Relaxed structures: I4/m Ti4O5(100) on I4/mmm Ba3In2O6(001)

2 cells of Ti4O5(100) on 3 of Ba3In2O6(001), with [001] along [010]; the film is strained by +1.2% and −4.6% in the plane and +2.2% along its normal. The learned potential PET-MAD placed the film on the substrate, for up to three pairs of terminations. DFT then relaxed up to 6 Å on each side of the interface, with the rest of the substrate held and the rest of the film rigid, and the same atoms of each slab alone.

The interface (27 Ba, 18 In, 94 O and 32 Ti atoms), relaxed in r2SCAN+rVV10:
171
Lattice="4.1927 0 0 0 12.5782 0 0 0 60.48" pbc="T T F"
O 2.092 2.101 7.93
O 2.092 6.294 7.93
O 2.092 10.487 7.93
Ba 0.002 4.19 8.251
Ba 0.002 8.383 8.251
Ba 0.002 12.575 8.251
In 2.096 2.098 9.989
In 2.096 6.29 9.989
In 2.096 10.483 9.989
O 2.096 0.001 10.39
O 4.192 2.096 10.387
O 2.096 4.193 10.39
O 4.192 6.288 10.387
O 2.096 8.386 10.39
O 4.192 10.481 10.387
Ba 4.192 -0.001 12.198
Ba 4.192 4.191 12.198
Ba 4.192 8.384 12.198
O 2.096 0 14.011
O 0 2.096 14.011
O 2.096 4.193 14.011
O 0 6.289 14.011
O 2.096 8.386 14.011
O 0 10.482 14.011
In 2.096 2.096 14.405
In 2.096 6.289 14.405
In 2.096 10.482 14.405
Ba 0 0 16.15
Ba 0 4.193 16.15
Ba 0 8.386 16.15
O 2.096 2.096 16.488
O 2.096 6.289 16.488
O 2.096 10.482 16.488
O 0 0 18.696
O 0 4.193 18.696
O 0 8.386 18.696
Ba 2.096 2.096 19.034
Ba 2.096 6.289 19.034
Ba 2.096 10.482 19.034
In 0 0 20.778
In 0 4.193 20.778
In 0 8.385 20.778
O 2.096 0 21.172
O 0 2.096 21.172
O 2.096 4.193 21.172
O 0 6.289 21.172
O 2.096 8.386 21.172
O 0 10.482 21.172
Ba 2.096 2.096 22.978
Ba 2.096 6.289 22.978
Ba 2.096 10.482 22.978
O 2.096 0 24.784
O 0 2.096 24.784
O 2.096 4.193 24.784
O 0 6.289 24.784
O 2.096 8.386 24.784
O 0 10.482 24.784
In 0 0 25.178
In 0 4.193 25.178
In 0 8.386 25.178
Ba 2.096 2.096 26.922
Ba 2.096 6.289 26.922
Ba 2.096 10.482 26.922
O 0 0 27.26
O 0 4.193 27.26
O 0 8.385 27.26
O 2.096 2.096 29.468
O 2.096 6.289 29.468
O 2.096 10.482 29.468
Ba 0 0 29.806
Ba 0 4.193 29.806
Ba 0 8.386 29.806
In 2.096 2.096 31.55
In 2.096 6.289 31.55
In 2.096 10.482 31.55
O 2.096 0 31.944
O 0 2.096 31.944
O 2.096 4.193 31.944
O 0 6.289 31.944
O 2.096 8.386 31.944
O 0 10.482 31.944
Ba 0.006 8.415 33.612
Ba 0.007 4.124 33.692
Ba 0.004 0.013 33.761
O 0.015 6.277 35.305
O 2.107 8.434 35.307
O 2.107 4.129 35.496
In 2.111 6.28 35.536
O 0.015 10.556 35.824
O 0.018 1.985 35.878
In 2.112 10.421 35.951
In 2.114 2.131 36.139
O 2.118 12.55 36.26
Ba 0.014 8.14 37.394
Ba 0.019 4.585 37.647
O 2.12 6.43 37.574
Ba 0.03 12.418 37.869
O 2.103 9.715 38.092
O 2.112 2.622 38.302
O 2.017 5.098 39.833
O 2.148 11.698 39.805
Ti 2.114 9.827 39.904
Ti 2.118 3.229 40.014
O 0.011 9.645 40.054
O 4.149 3.285 40.205
O 2.118 7.907 40.714
O 1.968 1.559 40.957
Ti 0.034 7.909 41.097
Ti 4.028 1.566 41.228
Ti 2.055 6.008 41.402
Ti 2.195 12.319 41.595
O 4.144 5.917 41.69
O 0.053 12.167 41.705
Ti 4.184 3.93 42.235
Ti 0.032 10.171 42.151
O 2.136 10.341 42.205
O 2.082 4.048 42.261
O 4.149 2.123 43.045
O 0.019 8.396 42.981
O 1.988 0.236 43.528
O 2.003 6.491 43.451
Ti 4.063 0.241 43.726
Ti 4.066 6.558 43.714
O 0.079 4.632 44.221
O 0.1 10.872 44.173
Ti 2.2 4.606 44.327
Ti 2.222 10.893 44.329
Ti 4.129 2.745 44.907
Ti 4.11 9.003 44.898
O 2.047 2.709 45.058
O 2.038 9 45.063
Ti 2.255 0.723 45.459
Ti 2.255 7.012 45.459
O 0.126 0.793 45.723
O 0.126 7.082 45.723
O 2.136 5.227 46.271
O 2.136 11.516 46.271
O 4.146 3.372 46.817
O 4.146 9.662 46.817
Ti 2.016 3.439 47.082
Ti 2.016 9.728 47.082
O 2.213 1.415 47.503
O 2.213 7.704 47.503
Ti 0.137 1.472 47.694
Ti 0.137 7.761 47.694
Ti 2.092 5.775 48.222
Ti 2.092 12.064 48.222
O 0.016 5.826 48.396
O 0.016 12.115 48.396
Ti 0.201 3.824 48.851
Ti 0.201 10.113 48.851
O 2.275 3.88 49.049
O 2.275 10.169 49.049
O 0.116 1.974 49.632
O 0.116 8.263 49.632
O 2.12 0.069 50.238
O 2.12 6.359 50.238
Ti 0.013 0.132 50.465
Ti 0.013 6.421 50.465
O 0.15 4.412 50.939
O 0.15 10.701 50.939
Ti 2.247 4.391 50.999
Ti 2.247 10.68 50.999
Ti 0.098 2.439 51.508
Ti 0.098 8.728 51.508
O 2.22 2.629 51.86
O 2.22 8.918 51.86
Ti 2.346 0.638 52.173
Ti 2.346 6.927 52.173
O 0.193 0.714 52.53
O 0.193 7.003 52.53

The strained slab of I4/m Ti4O5(100) alone (40 O and 32 Ti atoms), relaxed in r2SCAN+rVV10:
72
Lattice="4.1927 0 0 0 12.5782 0 0 0 25.92" pbc="T T F"
O 2.063 5.129 6.609
O 2.063 11.418 6.609
O 4.135 3.182 6.914
O 4.135 9.471 6.914
Ti 1.939 3.349 7.145
Ti 1.939 9.638 7.145
O 2.123 1.434 7.572
O 2.123 7.723 7.572
Ti 0.077 1.486 7.906
Ti 0.077 7.775 7.906
Ti 2.091 5.893 8.232
Ti 2.091 12.182 8.232
O 0.001 5.799 8.51
O 0.001 12.088 8.51
Ti 0.139 3.781 8.942
Ti 0.139 10.07 8.942
O 2.217 3.961 9.064
O 2.217 10.25 9.064
O 0.049 2 9.779
O 0.049 8.289 9.779
O 2.058 0.108 10.274
O 2.058 6.397 10.274
Ti 4.123 0.161 10.527
Ti 4.123 6.45 10.527
O 0.139 4.486 10.959
O 0.139 10.775 10.959
Ti 2.259 4.526 11.165
Ti 2.259 10.815 11.165
Ti 0 2.596 11.694
Ti 0 8.885 11.694
O 2.114 2.609 11.87
O 2.114 8.898 11.87
Ti 2.324 0.609 12.267
Ti 2.324 6.898 12.267
O 0.195 0.679 12.53
O 0.195 6.968 12.53
O 2.205 5.113 13.078
O 2.205 11.402 13.078
O 0.022 3.259 13.625
O 0.022 9.548 13.625
Ti 2.085 3.325 13.889
Ti 2.085 9.614 13.889
O 2.282 1.301 14.31
O 2.282 7.59 14.31
Ti 0.206 1.358 14.501
Ti 0.206 7.647 14.501
Ti 2.161 5.661 15.029
Ti 2.161 11.95 15.029
O 0.085 5.712 15.204
O 0.085 12.001 15.204
Ti 0.27 3.71 15.659
Ti 0.27 9.999 15.659
O 2.344 3.766 15.857
O 2.344 10.056 15.857
O 0.185 1.86 16.44
O 0.185 8.149 16.44
O 2.189 6.245 17.046
O 2.189 12.534 17.046
Ti 0.082 0.019 17.272
Ti 0.082 6.308 17.272
O 0.219 4.298 17.746
O 0.219 10.588 17.746
Ti 2.316 4.278 17.806
Ti 2.316 10.567 17.806
Ti 0.167 2.325 18.316
Ti 0.167 8.614 18.316
O 2.289 2.515 18.668
O 2.289 8.804 18.668
Ti 2.416 0.524 18.98
Ti 2.416 6.813 18.98
O 0.262 0.601 19.338
O 0.262 6.89 19.338

The interface (27 Ba, 18 In, 94 O and 32 Ti atoms), relaxed in r2SCAN+rVV10:
171
Lattice="4.1927 0 0 0 12.5782 0 0 0 60.48" pbc="T T F"
O 2.092 2.101 7.898
O 2.092 6.294 7.898
O 2.092 10.487 7.898
Ba 0.002 4.19 8.219
Ba 0.002 8.383 8.219
Ba 0.002 12.575 8.219
In 2.096 2.098 9.957
In 2.096 6.29 9.957
In 2.096 10.483 9.957
O 2.096 0.001 10.358
O 4.192 2.096 10.355
O 2.096 4.193 10.358
O 4.192 6.288 10.355
O 2.096 8.386 10.358
O 4.192 10.481 10.355
Ba 4.192 -0.001 12.166
Ba 4.192 4.191 12.166
Ba 4.192 8.384 12.166
O 2.096 0 13.979
O 0 2.096 13.979
O 2.096 4.193 13.979
O 0 6.289 13.979
O 2.096 8.386 13.979
O 0 10.482 13.979
In 2.096 2.096 14.374
In 2.096 6.289 14.374
In 2.096 10.482 14.374
Ba 0 0 16.118
Ba 0 4.193 16.118
Ba 0 8.386 16.118
O 2.096 2.096 16.456
O 2.096 6.289 16.456
O 2.096 10.482 16.456
O 0 0 18.664
O 0 4.193 18.664
O 0 8.386 18.664
Ba 2.096 2.096 19.002
Ba 2.096 6.289 19.002
Ba 2.096 10.482 19.002
In 0 0 20.746
In 0 4.193 20.746
In 0 8.385 20.746
O 2.096 0 21.14
O 0 2.096 21.14
O 2.096 4.193 21.14
O 0 6.289 21.14
O 2.096 8.386 21.14
O 0 10.482 21.14
Ba 2.096 2.096 22.946
Ba 2.096 6.289 22.946
Ba 2.096 10.482 22.946
O 2.096 0 24.752
O 0 2.096 24.752
O 2.096 4.193 24.752
O 0 6.289 24.752
O 2.096 8.386 24.752
O 0 10.482 24.752
In 0 0 25.146
In 0 4.193 25.146
In 0 8.386 25.146
Ba 2.096 2.096 26.89
Ba 2.096 6.289 26.89
Ba 2.096 10.482 26.89
O 0 0 27.228
O 0 4.193 27.228
O 0 8.385 27.228
O 2.096 2.096 29.436
O 2.096 6.289 29.436
O 2.096 10.482 29.436
Ba 0 0 29.774
Ba 0 4.193 29.774
Ba 0 8.386 29.774
In 2.096 2.096 31.518
In 2.096 6.289 31.518
In 2.096 10.482 31.518
O 2.096 0 31.912
O 0 2.096 31.912
O 2.096 4.193 31.912
O 0 6.289 31.912
O 2.096 8.386 31.912
O 0 10.482 31.912
Ba 0.001 4.215 33.61
Ba 0.003 12.551 33.626
Ba 4.191 8.393 33.677
O 0.008 2.114 35.357
O 2.1 12.553 35.413
O 2.099 4.228 35.486
In 2.103 2.077 35.647
O 0.001 10.383 35.666
O 4.188 6.361 35.767
In 2.097 10.527 35.916
In 2.092 6.268 35.952
O 2.101 8.39 36.078
Ba 0 4.005 37.395
Ba 4.186 0.224 37.545
O 2.129 2.091 37.73
Ba 0.027 8.329 37.672
O 2.063 10.923 38.035
O 2.018 6.049 38.199
O 4.083 5.07 39.932
Ti 2.032 5.319 39.927
Ti 2.066 11.161 39.888
O 4.131 11.368 39.909
O 1.964 3.422 40.465
O 1.876 9.365 40.567
Ti 4.02 3.118 40.748
Ti 3.979 9.51 40.782
O 4.039 1.314 41.149
O 4.002 7.648 41.223
O 1.915 12.039 41.734
O 1.903 5.866 41.8
Ti 3.979 5.894 41.869
Ti 3.989 12.141 41.884
Ti 2.039 3.885 42.529
Ti 2.102 10.106 42.548
O 4.137 4.004 42.574
O 0.009 10.256 42.613
Ti 4.051 2.039 43.05
Ti 4.028 8.322 43.152
O 1.963 1.966 43.307
O 1.948 8.244 43.342
Ti 2.108 12.553 43.742
Ti 2.095 6.264 43.78
O 4.172 0.138 43.897
O 4.156 6.4 43.921
O 2.022 4.469 44.538
O 2.032 10.775 44.525
O 4.04 2.595 45.076
O 4.028 8.908 45.107
Ti 1.919 2.675 45.334
Ti 1.913 8.982 45.346
O 2.102 0.667 45.749
O 2.102 6.956 45.749
Ti 0.028 0.741 45.956
Ti 0.028 7.03 45.956
Ti 1.966 5.043 46.467
Ti 1.966 11.332 46.467
O 4.082 5.112 46.676
O 4.082 11.401 46.676
Ti 0.066 3.104 47.084
Ti 0.066 9.393 47.084
O 2.129 3.174 47.348
O 2.129 9.463 47.348
O 4.148 1.294 47.908
O 4.148 7.583 47.908
O 1.995 5.702 48.494
O 1.995 11.991 48.494
Ti 4.056 5.769 48.661
Ti 4.056 12.058 48.661
O 0.054 3.762 49.12
O 0.054 10.051 49.12
Ti 2.188 3.807 49.3
Ti 2.188 10.096 49.3
O 2.004 1.889 49.941
O 2.004 8.178 49.941
Ti 4.106 1.864 49.959
Ti 4.106 8.153 49.959
Ti 2.263 6.191 50.534
Ti 2.263 12.48 50.534
O 0.15 6.118 50.595
O 0.15 12.407 50.595
O 2.196 4.388 51.222
O 2.196 10.678 51.222
Ti 2.216 2.608 51.775
Ti 2.216 8.897 51.775
O 0.093 2.599 52.032
O 0.093 8.888 52.032
Ti 0.018 0.689 52.296
Ti 0.018 6.978 52.296
O 2.143 0.681 52.555
O 2.143 6.97 52.555

The strained slab of I4/m Ti4O5(100) alone (40 O and 32 Ti atoms), relaxed in r2SCAN+rVV10:
72
Lattice="4.1927 0 0 0 12.5782 0 0 0 25.92" pbc="T T F"
O 4.182 5.011 6.627
O 4.182 11.3 6.627
Ti 2.122 5.029 6.902
Ti 2.122 11.318 6.902
O 2.036 3.119 7.148
O 2.036 9.408 7.148
Ti 4.095 3.103 7.449
Ti 4.095 9.392 7.449
O 4.116 1.322 8.022
O 4.116 7.611 8.022
O 1.98 5.898 8.599
O 1.98 12.187 8.599
Ti 4.065 5.792 8.651
Ti 4.065 12.081 8.651
Ti 2.201 3.862 9.19
Ti 2.201 10.151 9.19
O 0.124 3.85 9.286
O 0.124 10.14 9.286
Ti 4.146 1.946 9.96
Ti 4.146 8.235 9.96
O 2.056 1.989 10.072
O 2.056 8.278 10.072
Ti 2.212 6.27 10.516
Ti 2.212 12.559 10.516
O 0.097 0.016 10.684
O 0.097 6.306 10.684
O 2.133 4.461 11.254
O 2.133 10.75 11.254
O 4.119 2.61 11.864
O 4.119 8.899 11.864
Ti 2.003 2.684 12.088
Ti 2.003 8.973 12.088
O 2.196 0.648 12.493
O 2.196 6.937 12.493
Ti 0.122 0.722 12.7
Ti 0.122 7.011 12.7
Ti 2.059 5.024 13.21
Ti 2.059 11.313 13.21
O 4.175 5.093 13.42
O 4.175 11.382 13.42
Ti 0.159 3.085 13.828
Ti 0.159 9.374 13.828
O 2.222 3.155 14.092
O 2.222 9.444 14.092
O 0.049 1.275 14.652
O 0.049 7.564 14.652
O 2.088 5.683 15.238
O 2.088 11.972 15.238
Ti 4.149 5.75 15.405
Ti 4.149 12.039 15.405
O 0.148 3.743 15.864
O 0.148 10.032 15.864
Ti 2.281 3.788 16.044
Ti 2.281 10.077 16.044
Ti 0.007 1.845 16.703
O 2.097 1.869 16.684
Ti 0.007 8.134 16.703
O 2.097 8.159 16.684
O 0.243 6.099 17.339
Ti 2.357 6.172 17.278
O 0.243 12.388 17.339
Ti 2.357 12.461 17.278
O 2.289 4.369 17.966
O 2.289 10.659 17.966
Ti 2.31 2.589 18.519
Ti 2.31 8.878 18.519
O 0.187 2.58 18.775
O 0.187 8.869 18.775
Ti 0.111 0.67 19.04
Ti 0.111 6.959 19.04
O 2.236 0.662 19.299
O 2.236 6.951 19.299

The interface (27 Ba, 18 In, 94 O and 32 Ti atoms), relaxed in r2SCAN+rVV10:
171
Lattice="4.1927 0 0 0 12.5782 0 0 0 60.48" pbc="T T F"
O 2.092 2.101 7.927
O 2.092 6.294 7.927
O 2.092 10.487 7.927
Ba 0.002 4.19 8.248
Ba 0.002 8.383 8.248
Ba 0.002 12.575 8.248
In 2.096 2.098 9.986
In 2.096 6.29 9.986
In 2.096 10.483 9.986
O 2.096 0.001 10.386
O 4.192 2.096 10.383
O 2.096 4.193 10.386
O 4.192 6.288 10.383
O 2.096 8.386 10.386
O 4.192 10.481 10.383
Ba 4.192 -0.001 12.194
Ba 4.192 4.191 12.194
Ba 4.192 8.384 12.194
O 2.096 0 14.008
O 0 2.096 14.008
O 2.096 4.193 14.008
O 0 6.289 14.008
O 2.096 8.386 14.008
O 0 10.482 14.008
In 2.096 2.096 14.402
In 2.096 6.289 14.402
In 2.096 10.482 14.402
Ba 0 0 16.146
Ba 0 4.193 16.146
Ba 0 8.386 16.146
O 2.096 2.096 16.484
O 2.096 6.289 16.484
O 2.096 10.482 16.484
O 0 0 18.692
O 0 4.193 18.692
O 0 8.386 18.692
Ba 2.096 2.096 19.03
Ba 2.096 6.289 19.03
Ba 2.096 10.482 19.03
In 0 0 20.774
In 0 4.193 20.774
In 0 8.385 20.774
O 2.096 0 21.169
O 0 2.096 21.169
O 2.096 4.193 21.169
O 0 6.289 21.169
O 2.096 8.386 21.169
O 0 10.482 21.169
Ba 2.096 2.096 22.974
Ba 2.096 6.289 22.974
Ba 2.096 10.482 22.974
O 2.096 0 24.781
O 0 2.096 24.781
O 2.096 4.193 24.781
O 0 6.289 24.781
O 2.096 8.386 24.781
O 0 10.482 24.781
In 0 0 25.175
In 0 4.193 25.175
In 0 8.386 25.175
Ba 2.096 2.096 26.919
Ba 2.096 6.289 26.919
Ba 2.096 10.482 26.919
O 0 0 27.257
O 0 4.193 27.257
O 0 8.385 27.257
O 2.096 2.096 29.465
O 2.096 6.289 29.465
O 2.096 10.482 29.465
Ba 0 0 29.803
Ba 0 4.193 29.803
Ba 0 8.386 29.803
In 2.096 2.096 31.547
In 2.096 6.289 31.547
In 2.096 10.482 31.547
O 2.096 0 31.941
O 0 2.096 31.941
O 2.096 4.193 31.941
O 0 6.289 31.941
O 2.096 8.386 31.941
O 0 10.482 31.941
Ba 4.191 8.406 33.631
Ba 4.191 0.02 33.722
Ba 4.191 4.156 33.675
O 2.094 4.16 35.436
O 4.189 6.301 35.38
O 2.094 8.415 35.441
In 2.092 6.271 35.67
O 4.188 10.564 35.745
O 4.185 1.997 35.8
In 2.092 10.451 35.92
In 2.088 2.167 36.074
O 2.092 0.011 36.158
Ba 4.19 8.204 37.414
Ba 4.176 4.474 37.625
O 2.098 6.365 37.748
Ba 0.003 12.427 37.711
O 2.078 10.118 38.14
O 2.069 2.709 38.174
Ti 2.083 9.613 39.938
Ti 2.065 2.995 40.019
O 4.16 3.067 39.982
O 4.169 9.358 39.964
O 2.066 1.087 40.629
O 2.057 7.544 40.63
Ti 4.16 1.316 40.991
Ti 4.157 7.585 40.961
Ti 2.09 5.68 41.367
O 4.16 5.605 41.516
Ti 2.124 11.91 41.45
O 4.181 11.905 41.592
Ti 4.179 3.578 42.007
Ti 4.18 9.878 41.998
O 2.081 3.684 42.125
O 2.083 9.95 42.14
O 4.15 8.072 42.849
O 4.142 1.777 42.876
O 1.953 6.128 43.368
O 1.936 12.428 43.419
Ti 4.019 6.228 43.565
Ti 4.006 12.499 43.589
O 0.045 4.274 44.021
O 0.05 10.546 44.021
Ti 2.172 4.243 44.173
Ti 2.179 10.528 44.196
Ti 4.069 8.662 44.746
Ti 4.069 2.394 44.758
O 1.995 2.355 44.912
O 1.997 8.642 44.913
Ti 2.219 0.377 45.374
Ti 2.221 6.665 45.355
O 0.087 0.437 45.572
O 0.087 6.726 45.572
O 2.096 4.871 46.12
O 2.096 11.16 46.12
O 4.107 3.017 46.666
O 4.107 9.306 46.666
Ti 1.977 3.083 46.931
Ti 1.977 9.372 46.931
O 2.157 1.075 47.34
O 2.157 7.364 47.34
Ti 0.091 1.115 47.536
Ti 0.091 7.404 47.536
Ti 2.047 5.41 48.066
Ti 2.047 11.699 48.066
O 4.163 5.473 48.233
O 4.163 11.762 48.233
Ti 0.135 3.475 48.679
Ti 0.135 9.764 48.679
O 2.208 3.516 48.935
O 2.208 9.806 48.935
O 0.074 1.636 49.463
O 0.074 7.925 49.463
O 2.128 5.946 50.194
O 2.128 12.235 50.194
Ti 0.027 6.124 50.276
Ti 0.027 12.413 50.276
O 0.086 4.085 50.739
O 0.086 10.374 50.739
Ti 2.185 3.98 50.98
Ti 2.185 10.269 50.98
Ti 0.064 2.105 51.331
Ti 0.064 8.395 51.331
O 2.174 2.15 51.645
O 2.174 8.439 51.645
Ti 2.22 0.227 52.111
Ti 2.22 6.516 52.111
O 0.101 0.39 52.333
O 0.101 6.679 52.333
O 2.186 4.751 52.612
O 2.186 11.04 52.612

The strained slab of I4/m Ti4O5(100) alone (40 O and 32 Ti atoms), relaxed in r2SCAN+rVV10:
72
Lattice="4.1927 0 0 0 12.5782 0 0 0 25.92" pbc="T T F"
O 0.122 3.448 6.595
O 0.122 9.737 6.595
Ti 2.116 3.513 6.976
Ti 2.116 9.802 6.976
O 2.262 1.502 7.252
O 2.262 7.791 7.252
Ti 0.187 1.714 7.611
Ti 0.187 8.003 7.611
Ti 2.271 6.048 8.156
Ti 2.271 12.337 8.156
O 0.139 6.018 8.271
O 0.139 12.307 8.271
Ti 0.245 3.969 8.662
Ti 0.245 10.258 8.662
O 2.332 4.072 8.911
O 2.332 10.361 8.911
O 0.161 2.166 9.539
O 0.161 8.455 9.539
O 2.153 0.241 10.127
O 2.153 6.53 10.127
Ti 0.031 0.338 10.297
Ti 0.031 6.628 10.297
O 0.26 4.652 10.704
O 0.26 10.941 10.704
Ti 2.391 4.644 10.921
Ti 2.391 10.933 10.921
Ti 0.101 2.764 11.451
Ti 0.101 9.053 11.451
O 2.226 2.754 11.637
O 2.226 9.043 11.637
Ti 2.457 0.779 12.084
Ti 2.457 7.068 12.084
O 0.323 0.831 12.292
O 0.323 7.12 12.292
O 2.333 5.265 12.84
O 2.333 11.554 12.84
O 0.151 3.411 13.386
O 0.151 9.7 13.386
Ti 2.214 3.477 13.651
Ti 2.214 9.766 13.651
O 2.393 1.468 14.06
O 2.393 7.758 14.06
Ti 0.328 1.509 14.256
Ti 0.328 7.798 14.256
Ti 2.284 5.804 14.787
Ti 2.284 12.093 14.787
O 0.207 5.867 14.954
O 0.207 12.156 14.954
Ti 0.372 3.869 15.399
Ti 0.372 10.158 15.399
O 2.444 3.91 15.655
O 2.444 10.199 15.655
O 0.311 2.03 16.183
O 0.311 8.319 16.183
O 2.365 0.05 16.915
O 2.365 6.339 16.915
Ti 0.264 0.229 16.996
Ti 0.264 6.518 16.996
O 0.323 4.478 17.459
O 0.323 10.768 17.459
Ti 2.422 4.374 17.701
Ti 2.422 10.663 17.701
Ti 0.301 2.499 18.052
Ti 0.301 8.788 18.052
O 2.41 2.543 18.365
O 2.41 8.832 18.365
Ti 2.457 0.621 18.832
Ti 2.457 6.91 18.832
O 0.337 0.784 19.053
O 0.337 7.073 19.053
O 2.422 5.145 19.332
O 2.422 11.434 19.332
